Relaxed point defects in La2SiTeO4 (Pbcm)

Each is one defect in a periodic cell, named by the atoms that it adds and removes. Nearby atoms may have rearranged, and its site needn't be the most stable one. Unless it was free, the lattice is the bulk crystal's, which may come from another functional.

La in place of one O atom (La17O31Si8Te8, charge +1), loosely relaxed in r2SCAN:
64
Lattice="6.4319 -7.3735 0 -6.4319 -7.3735 0 0 0 -11.3857" pbc="T T T"
Si -0.66 -12.845 -11.278
Si 0.762 -1.734 -11.299
O 1.733 -10.376 -11.085
O 4.68 -6.76 -11.096
O -1.745 -6.683 -11.04
O 1.724 -3.007 -10.987
O -0.308 -9.008 -10.191
O 0.282 -5.317 -10.102
O -0.268 -1.606 -10.013
La -5.024 -6.471 -9.123
La 0.457 -10.74 -8.621
Te 2.391 -8.124 -8.552
Te 3.735 -4.582 -8.574
Te -2.773 -4.402 -8.572
La -0.676 -7.045 -8.534
La 0.704 -3.423 -8.523
Te -3.275 -8.681 -8.428
La 5.212 -7.291 -8.447
O 0.307 -12.81 -7.017
O 0.268 -5.346 -6.976
O -0.303 -9.102 -6.947
O -0.321 -1.812 -6.926
O -1.718 -6.759 -6.056
O 1.721 -10.5 -6.037
O 4.714 -6.798 -6.041
O 1.732 -3.126 -6.006
Si -0.722 -12.91 -5.716
Si 0.743 -9.246 -5.684
Si -0.74 -5.511 -5.683
La 2.489 -5.473 -5.66
Si 0.742 -1.873 -5.67
La 3.937 -9.191 -5.612
La -2.453 -9.158 -5.467
La -3.927 -5.423 -5.537
O -1.695 -11.655 -5.328
O -4.742 -7.956 -5.331
O 1.697 -7.971 -5.299
O -1.707 -4.254 -5.277
O 0.291 -13.043 -4.415
O -0.25 -9.389 -4.364
O 0.286 -5.661 -4.394
O -0.27 -1.987 -4.356
Te 2.623 -10.489 -2.884
La -5.768 -7.623 -2.879
La 0.727 -7.645 -2.88
Te -2.588 -6.879 -2.879
Te 3.841 -6.84 -2.891
La -0.742 -11.381 -2.806
La -0.633 -3.951 -2.839
Te 2.579 -3.122 -2.793
O 0.26 -13.042 -1.361
O -0.268 -9.321 -1.364
O 0.292 -5.652 -1.314
O -0.205 -1.835 -1.244
O 1.705 -7.888 -0.467
O -1.609 -4.157 -0.45
O -1.69 -11.609 -0.422
La -3.877 -5.171 -0.447
La 3.954 -9.006 -0.158
La -2.454 -9.075 -0.134
Si 0.742 -9.145 -0.068
O -4.712 -7.773 -0.051
La 2.536 -5.4 -0.101
Si -0.717 -5.469 -0.015

La in place of one O atom (La17O31Si8Te8, charge +3), loosely relaxed in r2SCAN:
64
Lattice="6.4319 -7.3735 0 -6.4319 -7.3735 0 0 0 -11.3857" pbc="T T T"
La 4.052 -9.2 -11.351
Si 0.86 -1.822 -11.362
Si -0.711 -13.014 -11.347
La 2.382 -5.781 -11.29
Si -0.872 -5.513 -11.322
O 1.625 -10.455 -10.926
O 4.734 -6.859 -10.927
O 1.629 -3.21 -10.902
La -2.577 -10.036 -10.492
O -0.37 -8.952 -10.172
O 0.297 -12.779 -10.059
O 0.263 -5.434 -10.081
O -0.156 -1.605 -10.079
Te -2.562 -4.215 -8.627
La 0.744 -10.736 -8.496
Te 2.601 -7.962 -8.545
Te -3.752 -7.869 -8.508
La 5.773 -7.13 -8.497
La 0.635 -3.415 -8.494
La -0.631 -7.039 -8.426
Te 3.758 -4.543 -8.309
O 0.255 -12.716 -7.017
O -0.282 -9.076 -6.971
O -0.242 -1.704 -6.967
O 0.33 -5.346 -6.944
O 1.727 -10.464 -6.104
O -1.656 -6.746 -6.06
O 1.769 -3.098 -6.051
O 4.758 -6.799 -6.042
La -3.952 -5.543 -5.952
Si -0.727 -12.892 -5.689
La -2.464 -9.214 -5.676
Si 0.753 -9.22 -5.686
La 3.981 -9.23 -5.669
Si -0.714 -5.465 -5.662
Si 0.783 -1.852 -5.679
La 2.507 -5.525 -5.605
O -1.677 -4.19 -5.372
O -1.694 -11.64 -5.274
O -4.687 -7.958 -5.306
O 1.727 -7.959 -5.302
O 0.331 -13.024 -4.435
O -0.25 -9.348 -4.377
O 0.299 -5.624 -4.358
O -0.226 -2 -4.378
Te -2.88 -6.176 -3.172
La -0.617 -11.374 -2.866
La -5.745 -7.618 -2.934
La 0.914 -7.635 -2.947
Te 2.677 -10.349 -2.765
Te 3.883 -6.75 -2.799
La -0.583 -3.902 -2.766
Te -3.674 -10.351 -2.748
O -0.237 -9.347 -1.348
O 0.125 -5.877 -1.283
O -0.141 -1.883 -1.277
O 0.318 -13.139 -1.245
La -2.143 -7.98 -1.186
O 1.742 -7.987 -0.399
O -1.566 -4.084 -0.403
O -1.684 -11.763 -0.327
O -4.408 -8.073 -0.333
Si 0.728 -9.191 -0.007
La -4.009 -5.282 -0.005

La in place of one O atom (La17O31Si8Te8, charge +5), loosely relaxed in r2SCAN:
64
Lattice="6.4319 -7.3735 0 -6.4319 -7.3735 0 0 0 -11.3857" pbc="T T T"
Si 0.129 -4.439 -11.374
Si 0.539 -1.671 -11.384
La -2.725 -9.817 -11.314
La 3.895 -9.384 -11.307
La 2.676 -6.015 -11.232
O 1.23 -3.235 -11.145
O 1.566 -10.526 -10.956
O 4.822 -6.973 -10.995
O -0.459 -8.973 -10.172
O 0.258 -12.791 -10.12
O 0.366 -5.409 -10.071
O -0.331 -1.674 -10.008
Te -3.618 -7.899 -8.798
Te -2.555 -4.387 -8.664
Te -2.66 -11.671 -8.607
Te 2.599 -8.043 -8.585
La 0.69 -10.828 -8.509
La 5.713 -7.085 -8.5
La 0.7 -3.347 -8.347
La -0.522 -7.125 -8.153
O 0.3 -12.752 -7.002
O -0.284 -9.169 -6.959
O -0.23 -1.607 -6.977
O 0.327 -5.319 -6.874
O 1.777 -10.518 -6.105
O 4.7 -6.766 -6.113
O 1.744 -3.02 -6.113
O -1.632 -6.795 -5.989
Si -0.724 -12.913 -5.714
Si 0.762 -9.32 -5.688
La -2.478 -9.242 -5.669
La -3.931 -5.486 -5.68
Si 0.786 -1.761 -5.685
La 3.957 -9.141 -5.647
Si -0.706 -5.503 -5.597
La 2.541 -5.453 -5.6
O -1.7 -11.657 -5.319
O 1.688 -8.013 -5.33
O -4.639 -7.905 -5.316
O -1.697 -4.261 -5.248
O 0.29 -13.08 -4.424
O -0.249 -9.453 -4.395
O -0.255 -1.943 -4.422
O 0.315 -5.675 -4.321
La 0.814 -7.751 -3.029
La -0.687 -3.896 -2.951
La -0.772 -11.424 -2.9
La -5.721 -7.665 -2.886
Te 3.843 -6.915 -2.859
Te 2.589 -3.097 -2.898
Te 2.558 -10.613 -2.749
Te -2.504 -6.829 -2.687
O 0.289 -13.117 -1.305
O -0.526 -9.457 -1.264
O -0.443 -1.856 -1.286
O 0.578 -5.42 -1.228
O -1.797 -11.884 -0.43
O -4.726 -8.022 -0.38
O 1.352 -7.969 -0.444
O -1.426 -4.19 -0.321
La -1.026 -6.941 -0.085
Si -0.73 -13.041 -0.025
Si 0.571 -9.36 -0.043
La -4.141 -5.473 -0.015

La in place of one O atom (La17O31Si8Te8, charge -1), loosely relaxed in r2SCAN:
64
Lattice="6.4319 -7.3735 0 -6.4319 -7.3735 0 0 0 -11.3857" pbc="T T T"
Si -0.605 -12.868 -11.221
O 1.806 -10.33 -11.102
O 4.689 -6.753 -11.018
O -1.728 -6.728 -11.027
O 1.73 -3.113 -11.013
O -0.287 -8.998 -10.173
O 0.292 -5.352 -10.143
O -0.281 -1.72 -10.142
La -4.973 -5.895 -8.976
La 5.413 -7.15 -8.595
La -0.746 -7.007 -8.574
La 0.692 -3.409 -8.558
La 0.53 -10.683 -8.527
Te -3.497 -8.453 -8.523
Te 2.443 -7.894 -8.535
Te 3.818 -4.402 -8.505
Te -2.519 -4.066 -8.536
O 0.267 -5.358 -6.974
O -0.273 -1.701 -6.985
O -0.317 -8.993 -6.932
O 0.293 -12.82 -6.819
O 1.686 -10.452 -6.081
O -1.782 -6.719 -6.111
O 4.665 -6.837 -5.996
O 1.706 -3.115 -6.04
Si 0.723 -9.203 -5.672
La 3.945 -9.205 -5.702
Si -0.762 -5.516 -5.699
La 2.471 -5.514 -5.677
Si 0.742 -1.841 -5.698
Si -0.771 -12.976 -5.6
La -2.485 -9.188 -5.575
La -3.98 -5.408 -5.562
O -4.712 -7.961 -5.317
O 1.71 -7.969 -5.261
O -1.696 -4.25 -5.256
O -1.728 -11.703 -5.234
O -0.283 -9.384 -4.376
O 0.264 -5.706 -4.416
O -0.284 -1.984 -4.404
O 0.247 -13.11 -4.299
Te 2.588 -10.552 -2.887
La 0.726 -7.661 -2.861
Te -2.561 -6.894 -2.891
La -0.684 -3.984 -2.866
La -0.745 -11.419 -2.765
La -5.729 -7.69 -2.822
Te 3.829 -6.886 -2.829
Te 2.574 -3.198 -2.847
O 0.266 -13.067 -1.322
O -0.259 -9.343 -1.338
O 0.287 -5.676 -1.343
O -0.27 -2.005 -1.321
O -4.68 -8.016 -0.46
O 1.694 -7.87 -0.458
O -1.665 -4.24 -0.479
O -1.668 -11.645 -0.395
La -3.943 -5.357 -0.254
La -2.463 -9.169 -0.104
La 3.957 -9.13 -0.075
Si 0.758 -9.142 -0.047
Si -0.722 -5.506 -0.045
La 2.556 -5.483 -0.038
Si 0.757 -1.864 -0.025

La in place of one O atom (La17O31Si8Te8, charge -3), loosely relaxed in r2SCAN:
64
Lattice="6.4319 -7.3735 0 -6.4319 -7.3735 0 0 0 -11.3857" pbc="T T T"
Si -0.591 -12.868 -11.157
O 1.757 -10.343 -11.076
O 4.688 -6.773 -11.096
O -1.73 -6.714 -11.044
O 1.767 -3.113 -11.048
O -0.316 -8.991 -10.196
O -0.289 -1.84 -10.177
O 0.294 -5.347 -10.143
La -5.073 -6.212 -8.978
La 0.548 -10.676 -8.569
La 5.331 -7.314 -8.639
Te -2.608 -4.133 -8.607
La 0.725 -3.43 -8.556
Te 2.326 -7.885 -8.526
La -0.799 -7.01 -8.543
Te 3.796 -4.524 -8.547
Te -3.398 -8.627 -8.436
O 0.252 -5.324 -6.967
O -0.324 -9.031 -6.867
O -0.268 -1.799 -6.94
O 0.248 -12.46 -6.849
O 1.794 -10.38 -6.059
O 4.741 -6.779 -6.058
O -1.744 -6.72 -6.097
O 1.735 -3.143 -5.981
Si -0.77 -12.866 -5.659
Si 0.754 -9.202 -5.65
La 3.963 -9.183 -5.714
Si -0.762 -5.488 -5.686
La 2.477 -5.523 -5.72
La -4.002 -5.437 -5.711
Si 0.755 -1.88 -5.663
La -2.455 -9.18 -5.523
O -4.724 -7.984 -5.284
O -1.709 -4.23 -5.269
O -1.789 -11.667 -5.205
O 1.678 -7.916 -5.244
O 0.246 -13.078 -4.362
O 0.263 -5.664 -4.403
O -0.277 -1.991 -4.37
O -0.23 -9.418 -4.337
Te 2.64 -10.488 -2.869
La 0.734 -7.65 -2.861
Te -2.56 -6.88 -2.898
Te 3.83 -6.859 -2.883
La -5.728 -7.639 -2.837
La -0.699 -3.954 -2.847
Te 2.576 -3.164 -2.811
La -0.737 -11.429 -2.748
O -0.265 -9.343 -1.352
O 0.26 -13.061 -1.327
O 0.29 -5.673 -1.342
O -0.224 -1.963 -1.345
O 1.678 -7.874 -0.472
O -1.623 -4.209 -0.474
O -1.677 -11.653 -0.398
O -4.682 -7.965 -0.322
La -3.944 -5.301 -0.302
La -2.468 -9.159 -0.089
Si 0.741 -9.139 -0.055
La 2.576 -5.485 -0.052
La 3.968 -9.126 -0.015
Si -0.715 -5.497 -0.041
Si 0.776 -1.87 -0.031

La in place of one O atom (La17O31Si8Te8, charge +2, atomic moments summing to 0.6 μB), loosely relaxed in r2SCAN:
64
Lattice="6.4319 -7.3735 0 -6.4319 -7.3735 0 0 0 -11.3857" pbc="T T T"
Si 0.777 -9.19 -11.368
La 4.042 -9.2 -11.368
Si 0.829 -1.838 -11.363
Si -0.705 -12.963 -11.345
La 2.421 -5.68 -11.336
O 1.722 -10.45 -10.965
O 4.764 -6.834 -10.934
O 1.666 -3.17 -10.88
La -2.522 -9.919 -10.353
O 0.309 -12.734 -10.061
O -0.235 -9.035 -10.069
O 0.264 -5.451 -10.118
O -0.194 -1.633 -10.082
Te -2.554 -4.257 -8.631
La 0.799 -10.742 -8.488
Te 2.639 -7.984 -8.533
Te -3.805 -7.824 -8.453
La 5.772 -7.113 -8.512
La -0.612 -7.044 -8.465
La 0.621 -3.418 -8.502
Te 3.736 -4.569 -8.282
O 0.26 -12.715 -6.999
O -0.281 -9.072 -6.966
O 0.333 -5.359 -6.959
O -0.27 -1.687 -6.978
O 1.723 -10.45 -6.083
O -1.663 -6.751 -6.087
O 1.733 -3.084 -6.09
O 4.756 -6.794 -6.024
La -3.949 -5.524 -5.91
Si -0.725 -12.892 -5.677
La -2.478 -9.204 -5.682
Si 0.741 -9.206 -5.67
La 3.966 -9.203 -5.664
Si -0.72 -5.474 -5.685
Si 0.759 -1.837 -5.692
La 2.497 -5.496 -5.554
O -1.682 -4.198 -5.39
O -1.682 -11.634 -5.257
O -4.709 -7.954 -5.292
O 1.713 -7.945 -5.281
O 0.331 -13.027 -4.416
O -0.272 -9.336 -4.367
O 0.283 -5.634 -4.377
O -0.256 -1.981 -4.395
Te -2.797 -6.259 -3.151
La -0.63 -11.377 -2.852
La -5.751 -7.627 -2.92
La 0.881 -7.617 -2.909
Te 2.669 -3.103 -2.86
Te 2.644 -10.367 -2.789
Te 3.898 -6.784 -2.796
La -0.612 -3.899 -2.795
O 0.316 -13.091 -1.255
O -0.213 -9.343 -1.302
O 0.296 -5.707 -1.331
O -0.176 -1.934 -1.277
La -2.291 -8.217 -1.202
O -4.53 -8.026 -0.373
O 1.747 -7.949 -0.378
O -1.616 -4.172 -0.423
O -1.69 -11.718 -0.315
Si -0.821 -5.589 -0.034
La -3.963 -5.308 -0.033

La in place of one O atom (La17O31Si8Te8, charge +6, atomic moments summing to 0.6 μB), relaxed in r2SCAN:
64
Lattice="6.4319 -7.3735 0 -6.4319 -7.3735 0 0 0 -11.3857" pbc="T T T"
La -1.054 -6.917 -11.38
Si 0.106 -4.408 -11.354
Si 0.552 -1.661 -11.373
La 2.649 -5.97 -11.238
O 1.234 -3.223 -11.139
O 1.597 -10.504 -10.979
O 4.792 -6.949 -10.988
O -0.433 -8.963 -10.171
O 0.251 -12.782 -10.139
O 0.353 -5.382 -10.046
O -0.318 -1.659 -9.997
Te -3.502 -7.79 -8.798
Te -2.659 -4.686 -8.656
Te -2.689 -11.564 -8.614
Te 2.669 -8.156 -8.616
La 0.674 -10.872 -8.528
La 5.694 -7.087 -8.51
La 0.654 -3.365 -8.325
La -0.368 -7.193 -8.091
O 0.29 -12.764 -7.003
O -0.271 -9.234 -6.953
O -0.233 -1.597 -6.979
O 0.338 -5.312 -6.859
O 1.811 -10.537 -6.098
O 4.673 -6.755 -6.122
O 1.743 -3.01 -6.128
O -1.584 -6.834 -5.966
Si -0.734 -12.917 -5.718
Si 0.777 -9.356 -5.678
La -2.464 -9.229 -5.666
Si 0.786 -1.755 -5.687
La 3.955 -9.107 -5.597
La -3.939 -5.48 -5.604
Si -0.701 -5.516 -5.583
La 2.542 -5.432 -5.563
O 1.666 -8.014 -5.352
O -1.705 -11.658 -5.316
O -4.635 -7.905 -5.31
O -1.697 -4.274 -5.255
O 0.272 -13.092 -4.422
O -0.239 -9.479 -4.39
O -0.253 -1.945 -4.421
O 0.322 -5.669 -4.305
La 0.777 -7.757 -3.025
La -0.679 -3.909 -2.951
La -0.777 -11.43 -2.908
La -5.723 -7.668 -2.889
Te 2.569 -3.126 -2.919
Te 2.548 -10.63 -2.783
Te 3.829 -6.949 -2.846
Te -2.492 -6.861 -2.672
O 0.258 -13.121 -1.322
O -0.508 -9.466 -1.27
O -0.419 -1.844 -1.288
O 0.533 -5.398 -1.202
O 1.354 -7.946 -0.451
O -1.814 -11.871 -0.443
O -4.707 -8.022 -0.369
O -1.453 -4.141 -0.26
La 3.888 -9.284 -0.069
La -4.155 -5.395 -0.144
Si -0.749 -13.03 -0.031
La -2.715 -9.771 -0.018
Si 0.583 -9.344 -0.049

La in place of one O atom (La17O31Si8Te8, charge +4, atomic moments summing to 0.6 μB), loosely relaxed in r2SCAN:
64
Lattice="6.4319 -7.3735 0 -6.4319 -7.3735 0 0 0 -11.3857" pbc="T T T"
La -4.096 -5.538 -11.37
Si 0.132 -4.463 -11.366
La -2.724 -9.783 -11.344
La 3.88 -9.396 -11.308
La 2.686 -6.017 -11.239
O 1.214 -3.229 -11.151
O 1.608 -10.573 -10.969
O 4.831 -6.97 -10.998
O -0.412 -9.048 -10.167
O 0.265 -12.798 -10.115
O 0.386 -5.391 -10.042
O -0.35 -1.679 -10.01
Te -3.638 -7.901 -8.811
Te -2.658 -11.664 -8.608
Te 2.591 -8.016 -8.583
Te -2.569 -4.325 -8.61
La 0.687 -10.815 -8.508
La 5.72 -7.089 -8.506
La 0.687 -3.347 -8.354
La -0.559 -7.093 -8.208
O 0.297 -12.748 -7
O -0.288 -9.15 -6.961
O -0.24 -1.605 -6.974
O 0.324 -5.308 -6.871
O 1.761 -10.5 -6.095
O 4.698 -6.761 -6.118
O 1.742 -3.014 -6.117
O -1.649 -6.78 -5.996
Si -0.73 -12.907 -5.716
Si 0.752 -9.291 -5.686
La -2.477 -9.217 -5.679
La -3.932 -5.474 -5.657
Si 0.779 -1.761 -5.685
La 3.948 -9.145 -5.64
Si -0.712 -5.501 -5.599
La 2.53 -5.462 -5.585
O -1.705 -11.651 -5.324
O 1.684 -7.992 -5.326
O -4.652 -7.901 -5.321
O -1.695 -4.254 -5.241
O 0.283 -13.073 -4.425
O -0.263 -9.435 -4.396
O -0.258 -1.947 -4.42
O 0.309 -5.672 -4.321
La 0.784 -7.743 -2.992
La -0.76 -11.422 -2.899
La -5.726 -7.656 -2.881
Te 3.838 -6.904 -2.862
La -0.703 -3.908 -2.944
Te 2.575 -3.103 -2.907
Te 2.565 -10.598 -2.762
Te -2.544 -6.811 -2.714
O 0.311 -13.111 -1.3
O -0.489 -9.485 -1.275
O -0.461 -1.863 -1.291
O 0.61 -5.407 -1.233
O -1.782 -11.883 -0.434
O -4.759 -8.024 -0.39
O 1.414 -8.027 -0.435
O -1.423 -4.209 -0.306
Si 0.604 -9.411 -0.051
La -0.971 -6.996 -0.09
Si -0.716 -13.04 -0.026
Si 0.518 -1.68 -0.002

La in place of one O atom (La17O31Si8Te8, charge -2, atomic moments summing to 0.6 μB), loosely relaxed in r2SCAN:
64
Lattice="6.4319 -7.3735 0 -6.4319 -7.3735 0 0 0 -11.3857" pbc="T T T"
Si -0.616 -12.871 -11.194
O 1.75 -10.36 -11.077
O 4.685 -6.78 -11.095
O -1.733 -6.716 -11.046
O 1.752 -3.101 -11.039
O -0.317 -9.002 -10.189
O -0.308 -1.821 -10.163
O 0.295 -5.353 -10.15
La -5.058 -6.167 -8.917
La 0.538 -10.709 -8.571
La 5.332 -7.291 -8.628
La -0.782 -7.016 -8.551
Te 3.809 -4.499 -8.552
Te -2.599 -4.148 -8.607
La 0.704 -3.435 -8.56
Te -3.401 -8.611 -8.454
Te 2.338 -7.912 -8.533
O 0.262 -5.337 -6.973
O -0.316 -9.041 -6.897
O -0.273 -1.791 -6.95
O 0.272 -12.49 -6.812
O 1.797 -10.383 -6.06
O 4.745 -6.782 -6.051
O -1.74 -6.727 -6.099
O 1.736 -3.139 -5.995
Si 0.754 -9.201 -5.666
La 3.965 -9.176 -5.698
Si -0.756 -5.496 -5.691
La 2.48 -5.518 -5.708
La -3.986 -5.411 -5.658
Si 0.757 -1.874 -5.675
Si -0.767 -12.874 -5.634
La -2.46 -9.173 -5.524
O -4.724 -7.974 -5.3
O 1.685 -7.92 -5.256
O -1.697 -4.233 -5.271
O -1.783 -11.666 -5.2
O -0.236 -9.409 -4.355
O 0.269 -5.672 -4.406
O -0.271 -1.989 -4.376
O 0.242 -13.076 -4.33
Te 2.623 -10.495 -2.87
La 0.73 -7.658 -2.865
Te -2.572 -6.886 -2.899
Te 3.828 -6.859 -2.875
La -0.68 -3.961 -2.861
La -0.743 -11.414 -2.753
La -5.733 -7.648 -2.841
Te 2.582 -3.152 -2.81
O 0.271 -13.063 -1.316
O -0.27 -9.346 -1.35
O 0.295 -5.678 -1.347
O -0.233 -1.958 -1.335
O 1.682 -7.887 -0.467
O -1.629 -4.22 -0.493
O -1.681 -11.655 -0.404
O -4.698 -7.94 -0.301
La -3.917 -5.291 -0.315
La -2.475 -9.151 -0.098
Si 0.737 -9.149 -0.053
La 2.559 -5.486 -0.056
La 3.959 -9.126 -0.042
Si -0.714 -5.503 -0.049
Si 0.764 -1.854 -0.016

La in place of one Te atom (La17O32Si8Te7, charge +1), loosely relaxed in r2SCAN:
64
Lattice="6.4319 -7.3735 0 -6.4319 -7.3735 0 0 0 -11.3857" pbc="T T T"
Si 0.773 -9.183 -11.262
O 1.844 -7.938 -11.312
O 1.602 -10.554 -11.019
O 4.647 -6.793 -11.001
O -1.75 -6.726 -10.969
O 1.821 -3.068 -11.018
O 0.271 -12.841 -10.117
O 0.218 -5.26 -10.117
O -0.203 -1.709 -10.149
O -0.228 -9.016 -9.959
La 0.502 -10.947 -8.553
Te -3.805 -7.928 -8.555
La 5.838 -7.261 -8.555
La -0.86 -6.962 -8.559
Te 3.648 -4.651 -8.553
La 0.73 -3.396 -8.555
La 2.401 -7.707 -8.528
Te -2.721 -3.645 -8.549
O -0.212 -9.008 -7.149
O 0.27 -12.842 -6.99
O 0.227 -5.268 -6.993
O -0.199 -1.709 -6.958
O 1.6 -10.559 -6.087
O 4.645 -6.796 -6.102
O -1.744 -6.729 -6.142
O 1.826 -3.067 -6.088
Si 0.775 -9.187 -5.837
O 1.845 -7.943 -5.768
Si -0.763 -12.956 -5.71
La 4.013 -9.23 -5.668
La -3.976 -5.472 -5.683
Si -0.751 -5.507 -5.699
Si 0.816 -1.854 -5.679
La -2.453 -9.115 -5.649
La 2.494 -5.409 -5.555
O -1.647 -11.632 -5.316
O -4.668 -7.96 -5.276
O -1.73 -4.288 -5.238
O -0.223 -9.192 -4.522
O 0.249 -13.128 -4.407
O 0.271 -5.733 -4.42
O -0.199 -2.043 -4.395
La -0.663 -11.422 -2.86
Te 2.514 -10.516 -2.86
La -5.699 -7.704 -2.861
La 0.661 -7.666 -2.865
Te -2.587 -6.854 -2.862
Te 3.8 -6.899 -2.851
La -0.761 -3.986 -2.861
Te 2.638 -3.156 -2.856
O 0.247 -13.123 -1.313
O 0.27 -5.737 -1.301
O -0.207 -2.042 -1.327
O -0.218 -9.184 -1.198
O -1.732 -4.285 -0.492
O -1.649 -11.63 -0.404
O -4.674 -7.959 -0.446
La 2.487 -5.418 -0.156
La -2.455 -9.117 -0.072
Si -0.764 -12.953 -0.01
La 4.007 -9.225 -0.033
La -3.98 -5.469 -0.043
Si -0.757 -5.505 -0.026
Si 0.811 -1.855 -0.044

La in place of one Te atom (La17O32Si8Te7, charge +3), relaxed in r2SCAN:
64
Lattice="6.4319 -7.3735 0 -6.4319 -7.3735 0 0 0 -11.3857" pbc="T T T"
Si -0.714 -5.544 -11.382
Si 0.778 -9.166 -11.197
O 1.892 -7.941 -11.096
O 4.69 -6.812 -11.056
O 1.609 -10.536 -10.976
O -1.79 -6.716 -10.972
O 1.785 -3.105 -11.017
O 0.285 -12.859 -10.105
O 0.285 -5.437 -10.068
O -0.245 -1.731 -10.147
O -0.238 -8.981 -9.91
La 0.428 -10.983 -8.541
Te -3.909 -8.072 -8.547
La 1.931 -7.599 -8.547
La 5.786 -7.244 -8.545
La -1.155 -6.921 -8.546
Te 3.609 -4.795 -8.54
Te -2.746 -3.718 -8.542
La 0.7 -3.446 -8.545
O -0.238 -8.978 -7.179
O 0.288 -12.859 -6.982
O 0.285 -5.437 -7.024
O -0.243 -1.731 -6.944
O 1.609 -10.532 -6.115
O -1.79 -6.716 -6.116
O 1.787 -3.106 -6.072
O 1.893 -7.938 -5.998
O 4.693 -6.813 -6.032
Si 0.778 -9.163 -5.892
Si -0.728 -12.955 -5.686
Si -0.712 -5.544 -5.709
Si 0.797 -1.867 -5.674
La 4.054 -9.212 -5.639
La -2.466 -9.083 -5.615
La -3.96 -5.442 -5.631
La 2.55 -5.361 -5.465
O -1.622 -11.623 -5.322
O -4.679 -7.976 -5.274
O -1.643 -4.275 -5.274
O -0.175 -9.131 -4.554
O 0.284 -13.09 -4.38
O 0.31 -5.773 -4.429
O -0.214 -2.038 -4.376
Te 2.569 -10.498 -2.856
La -5.69 -7.702 -2.852
Te 3.795 -6.94 -2.855
Te -2.579 -6.833 -2.851
La -0.701 -4.008 -2.852
Te 2.654 -3.165 -2.854
La -0.625 -11.406 -2.849
La 0.632 -7.667 -2.85
O 0.282 -13.091 -1.321
O 0.308 -5.772 -1.276
O -0.214 -2.037 -1.33
O -0.175 -9.134 -1.15
O -1.625 -11.623 -0.382
O -4.68 -7.975 -0.431
O -1.643 -4.273 -0.432
La 2.547 -5.359 -0.242
La 4.054 -9.212 -0.071
La -2.465 -9.083 -0.091
La -3.963 -5.44 -0.072
Si -0.731 -12.955 -0.015
Si 0.796 -1.866 -0.031

La in place of one Te atom (La17O32Si8Te7, charge +5), loosely relaxed in r2SCAN:
64
Lattice="6.4319 -7.3735 0 -6.4319 -7.3735 0 0 0 -11.3857" pbc="T T T"
Si -0.739 -5.557 -11.352
Si 0.817 -9.145 -11.186
O 1.94 -7.925 -11.057
O 1.574 -10.562 -10.989
O 4.693 -6.828 -11.022
O 1.805 -3.132 -11.007
O -1.834 -6.721 -10.947
O -0.204 -1.721 -10.176
O 0.29 -12.868 -10.09
O 0.219 -5.483 -9.995
O -0.143 -8.899 -9.855
Te 3.621 -10.205 -8.55
Te -3.938 -8.076 -8.554
La 5.857 -7.279 -8.555
La -1.231 -6.988 -8.553
Te 3.58 -4.835 -8.551
La 0.688 -3.446 -8.554
La 0.409 -10.989 -8.548
La 1.874 -7.515 -8.547
O -0.156 -8.9 -7.237
O 0.22 -5.485 -7.109
O 0.285 -12.876 -7.016
O -0.203 -1.719 -6.933
O -1.836 -6.72 -6.156
O 1.563 -10.571 -6.126
O 4.686 -6.832 -6.084
O 1.803 -3.131 -6.098
O 1.93 -7.934 -6.029
Si 0.809 -9.154 -5.912
Si -0.742 -5.556 -5.753
Si -0.733 -12.976 -5.718
Si 0.827 -1.891 -5.67
La -2.46 -9.087 -5.574
La -3.982 -5.428 -5.554
La 4.086 -9.173 -5.501
La 2.553 -5.355 -5.439
O -1.675 -4.273 -5.369
O -1.622 -11.643 -5.342
O -4.647 -8.005 -5.255
O -0.163 -9.109 -4.59
O 0.287 -5.771 -4.478
O 0.27 -13.129 -4.404
O -0.177 -2.083 -4.366
La -0.628 -11.454 -2.862
Te 2.552 -10.538 -2.864
La -5.666 -7.732 -2.861
La 0.618 -7.675 -2.863
Te 3.804 -6.953 -2.857
Te -2.568 -6.841 -2.86
La -0.675 -4.044 -2.859
Te 2.673 -3.192 -2.86
O -0.176 -2.084 -1.356
O 0.275 -13.124 -1.316
O 0.291 -5.773 -1.24
O -0.156 -9.087 -1.119
O -4.648 -8.006 -0.468
O -1.619 -11.638 -0.379
O -1.672 -4.274 -0.356
La 2.556 -5.36 -0.276
La 4.087 -9.171 -0.217
La -2.459 -9.084 -0.153
La -3.98 -5.424 -0.165
Si 0.828 -1.893 -0.052
Si -0.729 -12.97 -0.003
